Relaxed structures: C2/c Nb2O5(100) on Fd-3m Mg2GeO4(111)

2 cells of Nb2O5(100) on 2 of Mg2GeO4(111), with [001] along [1-10]; the film is strained by +4.8% and +3.4% in the plane and −2.8% along its normal. The learned potential PET-MAD placed the film on the substrate, for up to three pairs of terminations. DFT then relaxed up to 6 Å on each side of the interface, with the rest of the substrate held and the rest of the film rigid, and the same atoms of each slab alone.

The interface (16 Ge, 32 Mg, 24 Nb and 124 O atoms), relaxed in r2SCAN+rVV10:
196
Lattice="-2.9065 5.0342 0 -8.7195 -5.0342 0 0 0 50.4" pbc="T T F"
O -7.088 -2.02 6.935
O -6.611 2.138 6.963
O -1.329 2.263 7.026
O -4.375 4.054 7.186
O -4.339 -0.145 7.317
Mg -5.546 -3.05 7.594
Ge -8.52 -2.513 7.722
Ge -3.127 -1.464 7.663
Mg -2.966 1.707 7.954
O -7.825 -4.208 8.354
Ge -0.516 -0.25 8.527
Ge -5.669 -0.01 8.653
O -7.282 0.723 9.108
O -5.74 -1.727 9.253
O -1.677 0.806 9.326
O -2.949 3.292 9.314
O -8.69 -1.785 9.385
O -2.953 -1.613 9.442
O -4.449 0.969 9.47
Mg -8.617 -0.08 10.416
Mg -7.2 -2.467 10.521
Mg -7.248 2.45 10.451
Mg -1.476 2.488 10.464
Mg -4.381 2.573 10.55
Mg -3.016 0.046 10.566
O -10.169 -0.807 11.62
O -8.721 1.625 11.639
O -8.687 -3.374 11.65
O -4.393 -0.876 11.718
O -7.254 -0.847 11.689
O -1.47 -0.805 11.715
O -5.852 1.676 11.718
O -2.915 1.712 11.714
Ge -5.813 0 12.276
Ge 0 0 12.276
Mg -8.72 -1.678 12.869
Mg -2.907 -1.678 12.869
Ge -5.813 -3.356 13.462
Ge -2.907 1.678 13.462
O -10.17 -2.515 14.057
O -7.269 -2.515 14.057
O -4.357 -2.516 14.057
O -8.72 -0.003 14.057
O -5.813 0 14.059
O -2.907 -0.003 14.057
O 0 0 14.059
O -4.362 2.519 14.057
Mg -8.72 -3.356 15.242
Mg -10.173 -0.839 15.242
Mg -7.266 -0.839 15.242
Mg -4.36 -0.839 15.242
Mg -1.453 -0.839 15.242
Mg -5.813 1.678 15.242
O -7.269 -4.197 16.428
O -8.72 -1.678 16.426
O -5.813 -1.675 16.428
O -2.907 -1.678 16.426
O -7.264 0.837 16.428
O -4.362 0.837 16.428
O -1.451 0.838 16.428
O -2.906 3.359 16.428
Ge -5.813 -3.356 17.022
Ge -2.907 1.678 17.022
Mg -5.813 0 17.616
Mg 0 0 17.616
Ge -8.72 -1.678 18.209
Ge -2.907 -1.678 18.209
O -8.72 -3.359 18.803
O -5.813 -3.356 18.805
O -10.175 -0.837 18.803
O -7.264 -0.837 18.803
O -4.362 -0.838 18.803
O -1.451 -0.837 18.803
O -5.813 1.675 18.803
O -2.907 1.678 18.805
Mg -7.266 -4.195 19.989
Mg -5.813 -1.678 19.989
Mg -7.266 0.839 19.989
Mg -4.36 0.839 19.989
Mg -1.453 0.839 19.989
Mg -2.907 3.356 19.989
O -5.803 -0.008 21.146
O -8.717 -5.027 21.202
O -10.17 -2.516 21.178
O -7.271 -2.522 21.211
O -8.726 -0.022 21.188
O -2.91 0.022 21.156
O -7.264 2.508 21.18
O -4.352 2.519 21.173
Ge -2.898 -1.657 21.704
Ge -8.734 -1.692 21.824
Mg -8.748 1.615 22.373
Mg -2.879 1.689 22.396
Ge -5.789 -0.031 22.92
Ge -8.717 -5.014 22.994
O -5.748 -1.688 23.531
O -2.89 -1.6 23.477
O -7.261 0.731 23.517
O -8.721 -1.703 23.612
O -10.169 0.825 23.637
O -4.408 0.857 23.565
O -1.447 0.868 23.559
O -2.833 3.377 23.558
Mg -7.123 2.411 24.467
Mg -7.201 -2.49 24.715
Mg -4.33 2.726 24.652
Mg -2.985 -0.013 24.799
Mg -8.754 -0.03 24.891
Mg -1.443 2.41 24.931
O -8.484 1.806 25.739
O -1.333 -0.551 25.753
O -3.163 1.627 25.817
O -5.774 2.302 25.987
O -7.472 -1.005 26.081
O -8.656 -3.373 26.212
O -10.112 -0.993 26.235
O -4.366 -0.595 26.551
Nb -2.994 4.581 27.079
Nb -4.563 1.238 27.207
Nb -4.583 -2.559 27.323
Nb -8.069 -2.044 27.459
O -6.554 0.977 27.797
O -3.629 3.029 27.802
O -6.424 -2.592 28.07
O -8.708 -4.318 28.736
O -8.927 -1.191 28.938
O -4.067 -1.741 29.025
O -4.375 1.033 29.082
O -6.502 -0.974 30.301
O -8.351 1.275 30.308
O -2.106 1.548 30.327
O -4.022 3.783 30.309
Nb -0.539 0.758 30.619
Nb -4.902 -1.698 30.699
Nb -8.499 -0.455 30.684
Nb -4.141 2.036 30.707
O -8.308 -2.742 31.391
O -10.325 -0.497 31.408
O -5.955 2.014 31.431
O -3.965 -0.169 31.462
O -5.564 -2.418 32.514
O -7.584 -0.229 32.521
O -1.204 0.099 32.514
O -3.225 2.288 32.521
Nb -7.384 -2.471 33.259
Nb -3.024 0.046 33.259
Nb -6.634 1.319 33.259
Nb -2.274 3.837 33.259
O -7.471 -4.207 33.653
O -9.439 -1.986 33.654
O -3.112 -1.69 33.653
O -5.08 0.532 33.654
O -7.093 -1.665 34.971
O -2.733 0.853 34.971
O -7.481 1.483 34.968
O -3.121 4 34.968
O -8.558 -3.525 36.284
O -4.198 -1.008 36.284
O -9.492 -0.708 36.287
O -5.132 1.809 36.287
Nb -7.941 -1.503 36.679
Nb -3.581 1.014 36.679
Nb -7.188 2.291 36.678
Nb -2.828 4.808 36.678
O -6.1 -2.799 37.422
O -1.74 -0.282 37.422
O -6.988 0.046 37.421
O -2.628 2.564 37.421
O -8.613 -2.171 38.507
O -10.634 0.018 38.513
O -4.253 0.346 38.507
O -6.274 2.536 38.513
Nb -6.757 -3.478 39.245
Nb -2.397 -0.961 39.245
Nb -6.069 0.276 39.244
Nb -1.71 2.794 39.244
O -6.191 -1.454 39.647
O -8.105 0.793 39.648
O -1.831 1.063 39.647
O -3.746 3.311 39.648
O -7.536 -3.363 40.991
O -10.14 -1.508 40.991
O -3.177 -0.846 40.991
O -5.78 1.009 40.991
Nb -7.162 -3.022 42.802
Nb -10.625 -1.665 42.802
Nb -2.802 -0.505 42.802
Nb -6.266 0.852 42.802
O -6.622 -1.258 42.855
O -8.06 1.267 42.862
O -2.262 1.259 42.855
O -3.701 3.784 42.862
O -8.823 -2.597 43.476
O -4.463 -0.08 43.476
O -10.16 -0.014 43.476
O -5.8 2.503 43.476

The strained slab of C2/c Nb2O5(100) alone (24 Nb and 60 O atoms), relaxed in r2SCAN+rVV10:
84
Lattice="-2.9065 5.0342 0 -8.7195 -5.0342 0 0 0 30.72" pbc="T T F"
O -7.735 -0.639 6.545
O -8.691 -3.5 6.852
O -4.554 -0.29 7.135
O -6.302 1.875 7.349
O -4.097 3.412 7.539
O -10.207 -0.924 7.577
Nb -8.268 -1.769 7.687
Nb -0.133 -0.06 7.851
Nb -4.124 1.472 7.885
Nb -4.599 -1.974 7.961
O -2.394 1.094 7.956
O -6.402 -2.458 8.1
O -8.561 -4.433 9.601
O -8.585 -1.175 9.612
O -3.988 -1.689 9.718
O -4.551 1.319 9.701
O -6.4 -0.957 11.034
O -8.293 1.3 10.952
O -2.089 1.513 11.002
O -3.973 3.766 10.999
Nb -8.446 -0.467 11.312
Nb -4.853 -1.744 11.428
Nb -0.508 0.768 11.402
Nb -4.113 2.038 11.425
O -8.275 -2.723 12.112
O -10.276 -0.513 12.113
O -3.911 -0.172 12.157
O -5.923 2.025 12.155
O -5.521 -2.422 13.226
O -7.542 -0.232 13.233
O -1.161 0.095 13.226
O -3.182 2.285 13.233
Nb -7.342 -2.475 13.971
Nb -2.982 0.043 13.971
Nb -6.591 1.316 13.972
Nb -2.232 3.833 13.972
O -7.429 -4.211 14.365
O -9.397 -1.989 14.366
O -3.069 -1.694 14.365
O -5.037 0.528 14.366
O -7.051 -1.668 15.684
O -2.691 0.849 15.684
O -7.439 1.479 15.681
O -3.079 3.996 15.681
O -8.515 -3.529 16.997
O -4.155 -1.012 16.997
O -9.449 -0.711 16.999
O -5.09 1.806 16.999
Nb -7.898 -1.506 17.391
Nb -3.538 1.011 17.391
Nb -7.146 2.287 17.391
Nb -2.786 4.804 17.391
O -6.057 -2.803 18.134
O -1.698 -0.286 18.134
O -6.946 0.043 18.133
O -2.586 2.56 18.133
O -8.57 -2.175 19.219
O -10.591 0.015 19.225
O -4.211 0.343 19.219
O -6.231 2.532 19.225
Nb -6.714 -3.482 19.957
Nb -2.354 -0.965 19.957
Nb -6.027 0.273 19.956
Nb -1.667 2.79 19.956
O -6.148 -1.458 20.359
O -8.063 0.79 20.36
O -1.789 1.059 20.359
O -3.703 3.307 20.36
O -7.494 -3.366 21.704
O -10.097 -1.512 21.703
O -3.134 -0.849 21.704
O -5.738 1.005 21.703
Nb -7.119 -3.026 23.514
Nb -10.583 -1.669 23.514
Nb -2.759 -0.508 23.514
Nb -6.223 0.848 23.514
O -6.579 -1.262 23.567
O -8.018 1.263 23.574
O -2.219 1.255 23.567
O -3.658 3.78 23.574
O -8.78 -2.601 24.188
O -4.42 -0.083 24.188
O -10.117 -0.017 24.188
O -5.758 2.5 24.188

The interface (16 Ge, 32 Mg, 24 Nb and 124 O atoms), relaxed in r2SCAN+rVV10:
196
Lattice="-2.9065 5.0342 0 -8.7195 -5.0342 0 0 0 50.4" pbc="T T F"
Mg -10.116 0.498 6.83
Mg -1.408 0.758 6.82
Mg -5.671 1.208 6.808
O -7.087 2.424 7.314
O -4.537 2.697 7.335
O -7.27 -2.732 7.375
O -10.069 -2.471 7.359
O -8.505 -0.125 7.437
O -3.069 0.146 7.363
O -2.931 4.897 7.633
O -5.716 -0.361 7.739
Ge -8.573 -1.768 8.043
Ge -3.042 -1.487 8.043
Mg -5.611 -3.22 8.503
Mg -3.115 1.926 8.486
Ge -5.807 -0.055 9.414
Ge -0.004 0.004 9.401
O -8.68 -1.718 9.834
O -2.95 -1.597 9.828
O -10.141 0.819 9.849
O -1.484 0.866 9.821
O -7.256 0.853 9.896
O -4.366 0.902 9.884
O -2.926 3.346 9.903
O -5.799 -1.751 9.958
Mg -8.702 -0.004 11.019
Mg -2.925 0.039 11.029
Mg -1.453 2.509 11.031
Mg -7.254 -2.553 11.055
Mg -7.264 2.504 11.08
Mg -4.376 2.527 11.064
O -5.813 -3.356 12.248
O -2.907 1.678 12.248
O -8.72 -3.353 12.251
O -10.17 -0.841 12.251
O -7.269 -0.841 12.251
O -4.357 -0.841 12.251
O -1.456 -0.841 12.251
O -5.813 1.681 12.251
Ge -5.813 0 12.845
Ge 0 0 12.845
Mg -8.72 -1.678 13.438
Mg -2.907 -1.678 13.438
Ge -5.813 -3.356 14.032
Ge -2.907 1.678 14.032
O -10.17 -2.515 14.626
O -7.269 -2.515 14.626
O -4.357 -2.516 14.626
O -8.72 -0.003 14.626
O -5.813 0 14.628
O -2.907 -0.003 14.626
O 0 0 14.628
O -4.362 2.519 14.626
Mg -8.72 -3.356 15.811
Mg -10.173 -0.839 15.811
Mg -7.266 -0.839 15.811
Mg -4.36 -0.839 15.811
Mg -1.453 -0.839 15.811
Mg -5.813 1.678 15.811
O -7.269 -4.197 16.997
O -8.72 -1.678 16.995
O -5.813 -1.675 16.997
O -2.907 -1.678 16.995
O -7.264 0.837 16.997
O -4.362 0.837 16.997
O -1.451 0.838 16.997
O -2.906 3.359 16.997
Ge -5.813 -3.356 17.591
Ge -2.907 1.678 17.591
Mg -5.813 0 18.185
Mg 0 0 18.185
Ge -8.72 -1.678 18.778
Ge -2.907 -1.678 18.778
O -8.72 -3.359 19.372
O -5.813 -3.356 19.375
O -10.175 -0.837 19.372
O -7.264 -0.837 19.372
O -4.362 -0.838 19.372
O -1.451 -0.837 19.372
O -5.813 1.675 19.372
O -2.907 1.678 19.375
Mg -4.344 0.852 20.541
Mg -5.824 -1.685 20.561
Mg -10.166 0.837 20.577
Mg -7.285 0.841 20.562
Mg -1.459 0.84 20.596
Mg -2.899 3.359 20.565
O -4.418 -2.533 21.709
O -8.71 -0.011 21.75
O -4.371 2.514 21.707
O -8.716 -5.024 21.772
O -7.237 -2.518 21.758
O -5.776 0.046 21.808
O -2.941 0.04 21.799
O -1.478 2.503 21.758
Ge -8.719 -1.701 22.311
Ge -2.947 -1.692 22.259
Mg -5.843 -3.345 23.031
Mg -3.006 1.779 23.018
Ge -11.527 -0.02 23.561
Ge -5.798 0.233 23.552
O -8.676 -1.811 24.047
O -5.883 3.154 23.957
O -5.711 -1.524 24.225
O -10.083 0.722 24.205
O -7.291 0.819 24.162
O -1.388 0.759 24.235
O -2.85 3.374 24.163
O -4.373 0.874 24.422
Mg -2.837 -0.35 24.954
Mg -8.529 -0.252 25.15
Mg -10.13 -2.506 25.155
Nb -5.499 -1.935 26.041
O -9.808 -1.164 26.624
O -6.976 -1.189 26.587
O -8.795 1.239 26.591
O -2.537 1.364 26.595
O -4.412 3.545 26.598
O -4.33 -0.49 26.672
O -6.423 1.89 26.661
Nb -4.737 1.494 26.845
Nb -1.643 0.055 27.57
O -8.653 -4.327 27.781
Nb -9.71 0.185 27.82
O -4.585 1.428 28.765
O -6.491 -3.198 29.126
O -8.847 -0.866 29.171
O -2.323 -0.402 29.218
O -9.491 -3.452 30.332
O -5.122 -0.944 30.287
O -6.881 1.362 30.309
O -2.617 3.893 30.257
Nb -4.947 0.807 30.62
Nb -5.625 -2.97 30.699
Nb -9.232 -1.725 30.792
Nb -1.254 -0.448 30.852
O -7.43 -1.747 31.496
O -9.44 0.474 31.544
O -3.159 0.85 31.496
O -5.055 3.008 31.494
O -4.933 -2.288 32.593
O -10.179 -1.961 32.586
O -0.574 0.229 32.593
O -5.819 0.556 32.586
Nb -6.775 -0.994 33.331
Nb -10.383 0.278 33.331
Nb -2.415 1.524 33.331
Nb -6.024 2.795 33.331
O -7.382 -3.016 33.726
O -3.022 -0.499 33.726
O -8.322 -0.201 33.725
O -3.962 2.316 33.725
O -5.931 -1.145 35.043
O -10.666 -0.537 35.041
O -1.571 1.372 35.043
O -6.306 1.98 35.041
O -8.275 -1.483 36.356
O -3.915 1.034 36.356
O -9.208 1.334 36.359
O -4.848 3.851 36.359
Nb -6.215 -1.96 36.751
Nb -9.82 -0.688 36.751
Nb -1.855 0.557 36.751
Nb -5.46 1.829 36.751
O -8.757 -4.427 37.493
O -4.397 -1.91 37.493
O -6.417 0.283 37.494
O -2.057 2.8 37.494
O -7.13 -2.208 38.578
O -9.15 -0.018 38.585
O -2.77 0.309 38.578
O -4.791 2.499 38.585
Nb -8.098 -3.746 39.316
Nb -3.738 -1.229 39.316
Nb -7.334 0.053 39.317
Nb -2.974 2.571 39.317
O -9.658 -2.986 39.719
O -5.298 -0.469 39.719
O -7.215 1.784 39.721
O -2.855 4.301 39.721
O -7.319 -3.862 41.063
O -2.959 -1.345 41.063
O -7.624 -0.68 41.063
O -3.264 1.838 41.063
Nb -7.698 -4.204 42.874
Nb -3.338 -1.686 42.874
O -5.343 -0.94 42.927
Nb -7.141 -0.525 42.874
O -6.783 1.586 42.934
O -0.984 1.577 42.927
Nb -2.781 1.992 42.874
O -2.423 4.103 42.934
O -7.603 -2.176 43.548
O -3.244 0.341 43.548
O -8.941 0.408 43.548
O -4.582 2.925 43.548

The interface (16 Ge, 32 Mg, 24 Nb and 124 O atoms), relaxed in r2SCAN+rVV10:
196
Lattice="-2.9065 5.0342 0 -8.7195 -5.0342 0 0 0 50.4" pbc="T T F"
O -11.607 0.004 6.651
O -3.005 1.613 6.804
O -8.631 1.728 6.843
Mg -7.3 -4.212 7.625
Mg -1.429 0.82 7.588
Mg -2.899 3.376 7.578
Mg -5.795 -1.788 7.939
Mg -7.354 0.906 7.939
Mg -4.239 0.907 7.966
O -5.809 0.002 8.82
O -10.143 -2.501 8.862
O -7.312 -2.503 8.949
O -8.73 -0.049 8.952
O -2.871 -0.033 9.002
O -7.205 2.551 9.045
O -4.369 2.562 9
O -8.698 -5.019 9.11
Ge -8.763 -1.705 9.578
Ge -5.761 3.384 9.66
Mg -2.811 1.734 10.125
Mg -8.814 1.623 10.167
Ge -5.814 0 10.733
Ge -0.003 -0.001 10.821
O -5.819 -1.675 11.312
O -7.266 0.832 11.312
O -4.368 0.833 11.302
O -7.253 -4.188 11.431
O -8.724 -1.681 11.364
O -1.466 0.851 11.409
O -2.902 3.34 11.409
O -5.811 3.356 11.428
Mg -7.266 -2.517 12.566
Mg -4.36 -2.517 12.566
Mg -8.72 0 12.566
Mg -2.907 0 12.566
Mg -4.36 2.517 12.566
Mg -1.453 2.517 12.566
O -5.813 -3.356 13.749
O -2.907 1.678 13.749
O -8.72 -3.353 13.751
O -10.17 -0.841 13.751
O -7.269 -0.841 13.751
O -4.357 -0.841 13.751
O -1.456 -0.841 13.751
O -5.813 1.681 13.751
Ge -5.813 0 14.346
Ge 0 0 14.346
Mg -8.72 -1.678 14.939
Mg -2.907 -1.678 14.939
Ge -5.813 -3.356 15.532
Ge -2.907 1.678 15.532
O -10.17 -2.515 16.127
O -7.269 -2.515 16.127
O -4.357 -2.516 16.127
O -8.72 -0.003 16.127
O -5.813 0 16.129
O -2.907 -0.003 16.127
O 0 0 16.129
O -4.362 2.519 16.127
Mg -8.72 -3.356 17.312
Mg -10.173 -0.839 17.312
Mg -7.266 -0.839 17.312
Mg -4.36 -0.839 17.312
Mg -1.453 -0.839 17.312
Mg -5.813 1.678 17.312
O -7.269 -4.197 18.497
O -8.72 -1.678 18.495
O -5.813 -1.675 18.497
O -2.907 -1.678 18.495
O -7.264 0.837 18.497
O -4.362 0.837 18.497
O -1.451 0.838 18.497
O -2.906 3.359 18.497
Ge -5.813 -3.356 19.092
Ge -2.907 1.678 19.092
Mg -5.813 0 19.685
Mg 0 0 19.685
Ge -8.725 -1.66 20.278
Ge -5.802 3.334 20.274
O -5.809 1.659 20.844
O -8.726 -3.327 20.891
O -5.841 -3.318 20.874
O -4.353 -0.872 20.88
O -10.163 -0.814 20.869
O -7.28 -0.833 20.892
O -1.47 -0.834 20.876
O -2.878 1.641 20.864
Mg -7.29 0.894 22.026
Mg -2.884 3.322 22
Mg -7.291 -4.11 22.093
Mg -5.828 -1.674 22.093
Mg -4.308 0.728 22.06
Mg -1.456 0.874 22.09
O -4.257 2.343 23.072
O -2.922 5.017 23.093
O -5.877 0.016 23.159
O -8.755 0.247 23.283
O -7.202 2.524 23.278
O -10.154 -2.399 23.359
O -7.343 -2.386 23.531
O -2.838 -0.099 23.531
Ge -5.604 3.137 23.902
Ge -8.791 -1.368 24.047
Mg -5.749 -3.081 24.656
Mg -2.759 1.706 24.662
Ge -3.038 4.792 24.811
Ge -6.105 0.049 24.896
O -4.093 3.422 25.181
O -10.149 -0.699 25.404
O -5.783 1.745 25.383
O -5.101 -1.248 25.494
O -7.698 -0.522 25.529
O -0.819 1.171 25.531
O -6.088 -3.322 26.634
O -3.028 1.702 26.749
Nb -4.788 2.53 27.269
O -1.815 -0.714 27.354
Nb -9.393 -0.026 27.358
Nb -5.363 -1.518 27.528
Nb -1.304 1.293 27.532
O -9.306 -2.026 27.587
O -5.306 0.291 27.607
O -8.194 -4.677 27.75
O -6.67 2.727 27.823
O -8.648 0.09 29.103
O -4.258 2.422 29.122
O -6.177 -1.897 29.236
O -1.779 0.937 29.327
O -10.995 -0.107 30.524
O -4.761 0.102 30.546
O -9.057 -2.34 30.576
O -6.638 2.406 30.554
Nb -5.319 -1.885 30.942
Nb -8.952 -0.604 30.909
Nb -4.607 1.858 30.896
Nb -0.933 0.634 30.995
O -6.248 -3.45 31.689
O -1.875 -0.932 31.663
O -7.149 -0.584 31.671
O -2.806 1.917 31.691
O -8.992 -3.717 32.777
O -4.632 -1.2 32.777
O -9.878 -0.873 32.77
O -5.518 1.645 32.77
Nb -7.176 -3.668 33.516
Nb -2.816 -1.151 33.516
Nb -6.474 0.095 33.515
Nb -2.114 2.612 33.515
O -7.081 -1.928 33.91
O -2.721 0.589 33.91
O -8.021 0.887 33.909
O -3.661 3.404 33.909
O -9.99 -2.574 35.227
O -5.63 -0.057 35.227
O -10.365 0.551 35.225
O -6.005 3.068 35.225
O -6.001 -2.612 36.544
O -7.974 -0.395 36.541
O -1.641 -0.095 36.544
O -3.614 2.122 36.541
Nb -5.914 -0.871 36.935
Nb -9.518 0.401 36.935
Nb -1.554 1.646 36.935
Nb -5.159 2.918 36.935
O -8.455 -3.339 37.677
O -10.476 -1.146 37.678
O -4.096 -0.821 37.677
O -6.116 1.371 37.678
O -6.829 -1.12 38.763
O -8.849 1.07 38.769
O -2.469 1.397 38.763
O -4.489 3.587 38.769
Nb -7.797 -2.658 39.5
Nb -3.437 -0.14 39.5
Nb -7.033 1.142 39.501
Nb -2.673 3.659 39.501
O -8.367 -4.679 39.905
O -4.007 -2.162 39.905
O -9.356 -1.898 39.903
O -4.997 0.62 39.903
O -7.018 -2.773 41.247
O -2.658 -0.256 41.247
O -7.322 0.409 41.248
O -2.963 2.926 41.248
Nb -7.396 -3.115 43.058
O -9.402 -2.369 43.111
Nb -3.037 -0.598 43.058
O -5.042 0.148 43.111
O -10.841 0.157 43.118
Nb -6.84 0.563 43.058
O -6.482 2.674 43.118
Nb -2.48 3.08 43.058
O -7.302 -1.088 43.732
O -2.942 1.429 43.732
O -8.64 1.496 43.732
O -4.281 4.013 43.732
